Relaxed surfaces of ZrTa2C3 (P-3m1)

Miller indices refer to the conventional cell with roughly a = 3.2 Å, c = 7.9 Å. A slab's termination, or an adsorbate's site, needn't be the most stable one. Unless it was free, the lattice is the bulk crystal's, which may come from another functional.

A (01-12) slab (12 C, 8 Ta and 4 Zr atoms), relaxed in r2SCAN:
24
Lattice="3.206 0 0 0 9.6347 0 0 0 21.9187" pbc="T T F"
C 1.603 1.711 7.487
C 1.603 4.828 7.566
C 1.603 7.923 7.561
Zr 0 9.619 7.573
Ta 0 3.258 7.692
Ta 0 6.385 7.76
C 0 3.277 9.739
C 0 6.416 9.806
C 0 9.554 9.788
Zr 1.603 1.573 9.855
Ta 1.603 4.843 9.894
Ta 1.603 8.02 9.888
Ta 0 6.415 12.031
Ta 0 9.593 12.025
Zr 0 3.228 12.064
C 1.603 4.881 12.131
C 1.603 8.02 12.113
C 1.603 1.524 12.179
Ta 1.603 1.542 14.227
Ta 1.603 8.05 14.159
Zr 1.603 4.816 14.346
C 0 3.089 14.432
C 0 6.513 14.358
C 0 9.607 14.353

A (01-12) slab with F added as an adsorbate (24 C, 1 F, 16 Ta and 8 Zr atoms), relaxed in r2SCAN with the first 24 atoms held:
49
Lattice="6.4119 0 0 0 9.6347 0 0 0 21.9187" pbc="T T F"
C 1.603 1.711 6.237
C 4.809 1.711 6.237
C 1.603 4.828 6.316
C 4.809 4.828 6.316
C 1.603 7.923 6.311
C 4.809 7.923 6.311
Zr 0 9.619 6.323
Zr 3.206 9.619 6.323
Ta 0 3.258 6.442
Ta 3.206 3.258 6.442
Ta 0 6.385 6.51
Ta 3.206 6.385 6.51
C 0 3.277 8.489
C 3.206 3.277 8.489
C 0 9.554 8.538
C 3.206 9.554 8.538
Zr 1.603 1.573 8.605
Zr 4.809 1.573 8.605
Ta 1.603 4.843 8.644
Ta 4.809 4.843 8.644
C 0 6.416 8.556
C 3.206 6.416 8.556
Ta 1.603 8.02 8.638
Ta 4.809 8.02 8.638
Zr 0.016 3.244 10.831
Zr 3.19 3.244 10.832
Ta 0.022 6.402 10.798
Ta 3.184 6.402 10.798
Ta 0.002 9.588 10.773
Ta 3.204 9.588 10.773
C 1.603 1.521 10.93
C 4.809 1.521 10.923
C 1.603 4.886 10.882
C 4.809 4.88 10.884
C 1.603 8.018 10.864
C 4.809 8.019 10.858
Ta 1.603 8.037 12.915
Ta 4.809 8.043 12.904
Ta 1.603 1.532 12.979
Ta 4.809 1.547 12.972
Zr 4.809 4.816 13.104
C 3.211 6.512 13.088
C 6.407 6.512 13.088
C 0 9.599 13.086
C 3.206 9.599 13.086
C 3.214 3.066 13.173
C 6.404 3.066 13.173
Zr 1.603 4.799 13.426
F 1.607 4.861 15.365
